Relaxed structures: P63/m LaBr3(10-10) on Pnma MgB4(001)

2 cells of LaBr3(10-10) on 3 of MgB4(001), with [0001] along [010]; the film is strained by +2.9% and −3.1% in the plane and +0.7% along its normal. The learned potential PET-MAD placed the film on the substrate, for up to three pairs of terminations. DFT then relaxed up to 6 Å on each side of the interface, with the rest of the substrate held and the rest of the film rigid, and the same atoms of each slab alone.

The interface (144 B, 36 Br, 12 La and 36 Mg atoms), relaxed in r2SCAN+rVV10:
228
Lattice="4.3772 0 0 0 16.4021 0 0 0 56" pbc="T T F"
Mg 1.083 5.264 6.59
Mg 1.083 10.732 6.59
Mg 1.083 16.199 6.59
B 3.279 1.112 6.668
B 3.279 6.579 6.668
B 3.279 12.047 6.668
B 3.281 2.817 6.88
B 3.281 8.285 6.88
B 3.281 13.752 6.88
B 0.272 1.961 7.249
B 1.909 1.961 7.247
B 0.272 7.429 7.249
B 1.909 7.428 7.247
B 0.272 12.896 7.249
B 1.909 12.896 7.247
B 2.429 3.457 8.2
B 4.131 3.457 8.2
B 2.429 8.924 8.2
B 4.131 8.925 8.2
B 2.429 14.391 8.2
B 4.131 14.392 8.2
Mg 3.282 0.227 8.771
Mg 3.282 5.694 8.771
Mg 3.282 11.162 8.771
B 1.091 2.44 8.859
B 1.091 4.262 8.857
B 1.091 7.908 8.859
B 1.091 9.729 8.857
B 1.091 13.375 8.859
B 1.091 15.197 8.857
B 1.091 1.515 10.311
B 1.092 5.162 10.349
B 1.091 6.982 10.311
B 1.092 10.629 10.349
B 1.091 12.45 10.311
B 1.092 16.096 10.349
Mg 3.286 2.982 10.427
Mg 3.286 8.45 10.427
Mg 3.286 13.917 10.427
B 2.442 0.724 10.979
B 4.119 0.723 10.979
B 2.442 6.191 10.979
B 4.119 6.191 10.979
B 2.442 11.659 10.979
B 4.119 11.658 10.979
B 0.254 4.737 11.911
B 1.934 4.737 11.911
B 0.254 10.205 11.911
B 1.934 10.205 11.911
B 0.254 15.672 11.911
B 1.934 15.672 11.911
B 3.283 0.286 12.54
Mg 1.094 2.49 12.473
B 3.283 5.753 12.54
Mg 1.094 7.957 12.473
B 3.283 11.221 12.54
Mg 1.094 13.425 12.473
B 3.283 3.94 12.574
B 3.283 9.408 12.574
B 3.283 14.875 12.574
B 3.283 1.206 14.018
B 3.283 6.674 14.018
B 3.283 12.141 14.018
B 3.283 3.02 14.052
Mg 1.094 5.224 14.118
B 3.283 8.487 14.052
Mg 1.094 10.691 14.118
B 3.283 13.954 14.052
Mg 1.094 16.159 14.118
B 0.254 2.004 14.681
B 1.934 2.004 14.681
B 0.254 7.471 14.681
B 1.934 7.471 14.681
B 0.254 12.938 14.681
B 1.934 12.938 14.681
B 2.443 3.464 15.608
B 4.123 3.464 15.608
B 2.443 8.931 15.608
B 4.123 8.931 15.608
B 2.443 14.399 15.608
B 4.123 14.399 15.608
Mg 3.283 0.244 16.17
B 1.094 2.448 16.236
Mg 3.283 5.711 16.17
B 1.094 7.915 16.236
Mg 3.283 11.178 16.17
B 1.094 13.383 16.236
B 1.094 4.261 16.271
B 1.094 9.728 16.271
B 1.094 15.196 16.271
B 1.094 1.527 17.714
B 1.094 5.181 17.749
B 1.094 6.995 17.714
B 1.094 10.649 17.749
B 1.094 12.462 17.714
B 1.094 16.116 17.749
Mg 3.283 2.977 17.815
Mg 3.283 8.445 17.815
Mg 3.283 13.912 17.815
B 2.443 0.73 18.377
B 4.123 0.73 18.377
B 2.443 6.197 18.377
B 4.123 6.197 18.377
B 2.443 11.665 18.377
B 4.123 11.665 18.377
B 0.254 4.737 19.305
B 1.934 4.737 19.305
B 0.254 10.205 19.305
B 1.934 10.205 19.305
B 0.254 15.672 19.305
B 1.934 15.672 19.305
B 3.283 0.286 19.933
Mg 1.094 2.49 19.867
B 3.283 5.753 19.933
Mg 1.094 7.957 19.867
B 3.283 11.221 19.933
Mg 1.094 13.425 19.867
B 3.283 3.94 19.967
B 3.283 9.408 19.967
B 3.283 14.875 19.967
B 3.283 1.206 21.411
B 3.283 3.02 21.445
B 3.283 6.674 21.411
B 3.283 8.487 21.445
B 3.283 12.141 21.411
B 3.283 13.954 21.445
Mg 1.094 5.224 21.512
Mg 1.094 10.691 21.512
Mg 1.094 16.159 21.512
B 0.254 2.004 22.074
B 1.934 2.004 22.074
B 0.254 7.471 22.074
B 1.934 7.471 22.074
B 0.254 12.938 22.074
B 1.934 12.938 22.074
B 2.445 3.449 23.024
B 4.121 3.449 23.024
B 2.444 8.926 23.002
B 4.122 8.926 23.001
B 2.445 14.391 22.999
B 4.121 14.391 22.999
Mg 3.282 11.163 23.544
Mg 3.283 0.23 23.563
Mg 3.283 5.707 23.565
B 1.094 7.923 23.627
B 1.094 9.736 23.637
B 1.094 13.388 23.627
B 1.094 15.2 23.649
B 1.094 2.442 23.656
B 1.094 4.266 23.67
B 1.094 5.24 25.109
B 1.094 7.026 25.116
B 1.093 10.656 25.097
B 1.093 12.478 25.096
B 1.094 16.128 25.105
B 1.094 1.528 25.159
Mg 3.282 13.848 25.207
Mg 3.282 2.918 25.266
Mg 3.286 8.487 25.252
B 2.428 11.669 25.731
B 4.136 11.669 25.731
B 2.435 0.699 25.768
B 4.13 0.699 25.768
B 2.438 6.218 25.764
B 4.128 6.217 25.764
B 0.286 10.227 26.727
B 1.901 10.228 26.727
B 0.284 15.531 26.723
B 1.904 15.531 26.723
B 0.285 4.697 26.752
B 1.903 4.697 26.752
B 3.283 16.366 27.043
B 3.283 5.518 27.07
B 3.282 11.101 27.105
Mg 1.097 8.062 27.247
B 3.283 14.727 27.282
B 3.282 3.88 27.358
B 3.281 9.475 27.426
Mg 1.094 2.542 27.47
Mg 1.094 13.313 27.482
Br 1.087 1.002 29.607
Br 1.087 7.559 29.617
Br 1.09 11.968 29.858
La 3.277 9.68 30.279
Br 1.086 4.226 31.092
La 3.275 2.148 31.419
Br 3.274 15.339 31.641
Br 3.275 6.862 31.968
Br 1.087 9.607 32.499
Br 1.085 1.254 33.352
Br 3.273 12.464 33.655
La 1.085 14.515 33.72
La 1.086 6.164 33.806
Br 3.274 3.985 34.048
Br 3.274 7.587 35.44
Br 3.274 15.788 35.44
Br 1.084 5.063 36.661
Br 1.084 13.264 36.661
Br 1.088 0.266 38.122
Br 1.088 8.467 38.122
La 3.272 6.331 38.386
La 3.272 14.532 38.386
Br 3.275 3.1 38.71
Br 3.275 11.301 38.71
Br 1.084 5.449 40.341
Br 1.084 13.65 40.341
La 1.086 2.219 40.669
La 1.086 10.42 40.669
Br 3.272 0.08 40.933
Br 3.272 8.281 40.933
Br 3.274 3.486 42.393
Br 3.274 11.687 42.393
Br 1.084 0.962 43.614
Br 1.084 9.163 43.614
Br 1.088 4.334 45.085
Br 1.088 12.536 45.085
La 3.272 2.2 45.352
La 3.272 10.401 45.352
Br 3.268 7.18 45.591
Br 3.268 15.381 45.591
Br 1.087 1.29 47.3
Br 1.087 9.492 47.3
La 1.08 6.329 47.562
La 1.08 14.53 47.562
Br 3.266 4.13 47.907
Br 3.266 12.331 47.907
Br 3.27 7.268 49.391
Br 3.27 15.469 49.391

The strained slab of P63/m LaBr3(10-10) alone (36 Br and 12 La atoms), relaxed in r2SCAN+rVV10:
48
Lattice="4.3772 0 0 0 16.4021 0 0 0 33.6" pbc="T T F"
Br 1.083 9.443 6.949
Br 1.079 1.242 6.951
Br 1.078 4.389 8.412
Br 1.082 12.59 8.411
La 3.267 2.186 8.784
La 3.271 10.386 8.782
Br 3.27 7.224 9.012
Br 3.269 15.425 9.012
Br 1.078 1.341 10.747
Br 1.082 9.543 10.746
La 1.08 6.314 10.968
La 1.08 14.515 10.968
Br 3.269 4.174 11.245
Br 3.269 12.374 11.244
Br 3.269 7.553 12.713
Br 3.269 15.754 12.713
Br 1.079 5.029 13.933
Br 1.079 13.23 13.933
Br 1.082 0.232 15.394
Br 1.082 8.433 15.394
La 3.267 6.297 15.658
La 3.267 14.498 15.658
Br 3.27 3.066 15.982
Br 3.27 11.267 15.982
Br 1.079 5.415 17.613
Br 1.079 13.616 17.613
La 1.081 2.185 17.941
La 1.081 10.386 17.941
Br 3.267 0.045 18.206
Br 3.267 8.246 18.206
Br 3.269 3.452 19.666
Br 3.269 11.653 19.666
Br 1.079 0.928 20.886
Br 1.079 9.129 20.886
Br 1.083 4.3 22.358
Br 1.083 12.501 22.358
La 3.267 2.166 22.624
La 3.267 10.367 22.624
Br 3.263 7.146 22.863
Br 3.263 15.347 22.863
Br 1.082 1.256 24.572
Br 1.082 9.457 24.572
La 1.075 6.295 24.834
La 1.075 14.496 24.834
Br 3.261 4.096 25.179
Br 3.261 12.297 25.179
Br 3.265 7.234 26.663
Br 3.265 15.435 26.663

The interface (144 B, 36 Br, 12 La and 36 Mg atoms), relaxed in r2SCAN+rVV10:
228
Lattice="4.3772 0 0 0 16.4021 0 0 0 56" pbc="T T F"
B 2.485 3.407 6.594
B 4.073 3.407 6.587
B 2.485 8.875 6.594
B 4.073 8.874 6.587
B 2.485 14.342 6.594
B 4.073 14.342 6.587
Mg 3.288 0.262 6.875
Mg 3.288 5.729 6.875
Mg 3.288 11.196 6.875
B 1.089 2.529 7.125
B 1.09 4.269 7.051
B 1.089 7.996 7.125
B 1.09 9.736 7.051
B 1.089 13.464 7.125
B 1.09 15.204 7.051
B 1.09 1.495 8.483
B 1.091 5.174 8.544
B 1.09 6.962 8.483
B 1.091 10.641 8.544
B 1.09 12.43 8.483
B 1.091 16.109 8.544
Mg 3.295 2.933 8.728
Mg 3.295 8.401 8.728
Mg 3.295 13.868 8.728
B 2.442 0.696 9.174
B 4.118 0.695 9.175
B 2.442 6.164 9.174
B 4.118 6.162 9.175
B 2.442 11.631 9.174
B 4.118 11.63 9.175
B 0.257 4.727 10.116
B 1.931 4.728 10.116
B 0.257 10.194 10.116
B 1.931 10.195 10.116
B 0.257 15.662 10.116
B 1.931 15.662 10.116
B 3.281 0.293 10.75
Mg 1.101 2.452 10.665
B 3.281 5.76 10.75
Mg 1.101 7.92 10.665
B 3.281 11.227 10.75
Mg 1.101 13.387 10.665
B 3.282 3.953 10.808
B 3.282 9.42 10.808
B 3.282 14.887 10.808
B 3.283 1.206 12.236
B 3.283 6.674 12.236
B 3.283 12.141 12.236
B 3.283 3.02 12.27
Mg 1.094 5.224 12.337
B 3.283 8.487 12.27
Mg 1.094 10.691 12.337
B 3.283 13.954 12.27
Mg 1.094 16.159 12.337
B 0.254 2.004 12.899
B 1.934 2.004 12.899
B 0.254 7.471 12.899
B 1.934 7.471 12.899
B 0.254 12.938 12.899
B 1.934 12.938 12.899
B 2.443 3.464 13.826
B 4.123 3.464 13.826
B 2.443 8.931 13.826
B 4.123 8.931 13.826
B 2.443 14.399 13.826
B 4.123 14.399 13.826
Mg 3.283 0.244 14.388
Mg 3.283 5.711 14.388
Mg 3.283 11.178 14.388
B 1.094 2.448 14.455
B 1.094 4.261 14.489
B 1.094 7.915 14.455
B 1.094 9.728 14.489
B 1.094 13.383 14.455
B 1.094 15.196 14.489
B 1.094 1.527 15.933
B 1.094 6.995 15.933
B 1.094 12.462 15.933
Mg 3.283 2.977 16.033
B 1.094 5.181 15.967
Mg 3.283 8.445 16.033
B 1.094 10.649 15.967
Mg 3.283 13.912 16.033
B 1.094 16.116 15.967
B 2.443 0.73 16.595
B 4.123 0.73 16.595
B 2.443 6.197 16.595
B 4.123 6.197 16.595
B 2.443 11.665 16.595
B 4.123 11.665 16.595
B 0.254 4.737 17.523
B 1.934 4.737 17.523
B 0.254 10.205 17.523
B 1.934 10.205 17.523
B 0.254 15.672 17.523
B 1.934 15.672 17.523
Mg 1.094 2.49 18.085
Mg 1.094 7.957 18.085
Mg 1.094 13.425 18.085
B 3.283 0.286 18.151
B 3.283 3.94 18.186
B 3.283 5.753 18.151
B 3.283 9.408 18.186
B 3.283 11.221 18.151
B 3.283 14.875 18.186
B 3.283 1.206 19.629
B 3.283 6.674 19.629
B 3.283 12.141 19.629
B 3.283 3.02 19.663
Mg 1.094 5.224 19.73
B 3.283 8.487 19.663
Mg 1.094 10.691 19.73
B 3.283 13.954 19.663
Mg 1.094 16.159 19.73
B 0.254 2.004 20.292
B 1.934 2.004 20.292
B 0.254 7.471 20.292
B 1.934 7.471 20.292
B 0.254 12.938 20.292
B 1.934 12.938 20.292
B 2.443 3.464 21.219
B 4.123 3.464 21.219
B 2.443 8.931 21.219
B 4.123 8.931 21.219
B 2.443 14.399 21.219
B 4.123 14.399 21.219
Mg 3.283 0.244 21.782
B 1.094 2.448 21.848
Mg 3.283 5.711 21.782
B 1.094 7.915 21.848
Mg 3.283 11.178 21.782
B 1.094 13.383 21.848
B 1.094 4.261 21.882
B 1.094 9.728 21.882
B 1.094 15.196 21.882
B 1.094 5.226 23.345
B 1.094 7.025 23.308
B 1.094 10.666 23.336
B 1.094 12.473 23.293
B 1.094 1.473 23.371
Mg 3.283 2.922 23.444
Mg 3.283 8.491 23.438
Mg 3.283 13.912 23.418
B 1.094 16.062 23.396
B 2.443 6.234 23.978
B 4.123 6.234 23.978
B 2.436 11.686 23.961
B 4.13 11.686 23.961
B 2.445 0.631 24.057
B 4.121 0.631 24.057
B 0.263 4.828 24.927
B 1.925 4.828 24.927
B 0.27 10.269 24.914
B 1.918 10.269 24.914
B 0.258 15.576 24.984
B 1.931 15.576 24.984
Mg 1.094 2.674 25.402
Mg 1.095 8.053 25.39
B 3.283 3.997 25.548
B 3.283 11.256 25.465
Mg 1.094 13.368 25.462
B 3.283 5.777 25.561
B 3.283 9.513 25.602
B 3.283 14.689 25.61
B 3.283 0.118 25.662
B 3.283 13.313 26.736
B 3.283 2.865 26.836
B 3.283 6.72 27.046
B 3.282 8.525 27.027
B 3.283 1.138 27.147
Mg 1.093 5.429 27.3
B 3.283 11.668 27.288
Mg 1.093 16.323 27.259
B 0.285 2.04 27.413
B 1.903 2.039 27.413
B 0.311 12.414 27.438
B 1.878 12.413 27.437
B 0.263 7.627 27.496
B 1.924 7.628 27.496
Mg 1.095 9.991 27.685
Br 1.1 14.964 29.347
Br 1.099 5.004 29.861
La 3.288 12.702 30.048
Br 1.097 10.379 30.277
Br 1.099 1.855 31.198
La 3.288 3.916 31.666
Br 3.288 7.13 31.728
Br 3.288 15.627 31.817
Br 1.099 13.021 32.388
Br 1.099 4.799 33.547
La 1.099 8.011 33.748
Br 3.288 10.065 33.707
La 1.099 16.203 33.722
Br 3.288 1.996 34.089
Br 3.288 6.687 35.437
Br 3.288 14.888 35.437
Br 1.098 1.01 36.657
Br 1.098 9.211 36.657
Br 1.101 5.807 38.118
Br 1.101 14.008 38.118
La 3.286 7.943 38.382
La 3.286 16.144 38.382
Br 3.289 2.973 38.706
Br 3.289 11.174 38.706
Br 1.098 0.624 40.337
Br 1.098 8.825 40.337
La 1.1 3.854 40.665
La 1.1 12.055 40.665
Br 3.286 5.993 40.93
Br 3.286 14.194 40.93
Br 3.288 2.587 42.39
Br 3.288 10.788 42.39
Br 1.098 5.111 43.61
Br 1.098 13.312 43.61
Br 1.102 1.738 45.081
Br 1.102 9.94 45.081
La 3.287 3.873 45.348
La 3.287 12.074 45.348
Br 3.282 7.094 45.587
Br 3.282 15.295 45.587
Br 1.101 4.782 47.296
Br 1.101 12.983 47.296
La 1.094 7.945 47.558
La 1.094 16.146 47.558
Br 3.28 1.943 47.903
Br 3.28 10.144 47.903
Br 3.284 7.006 49.388
Br 3.284 15.207 49.388
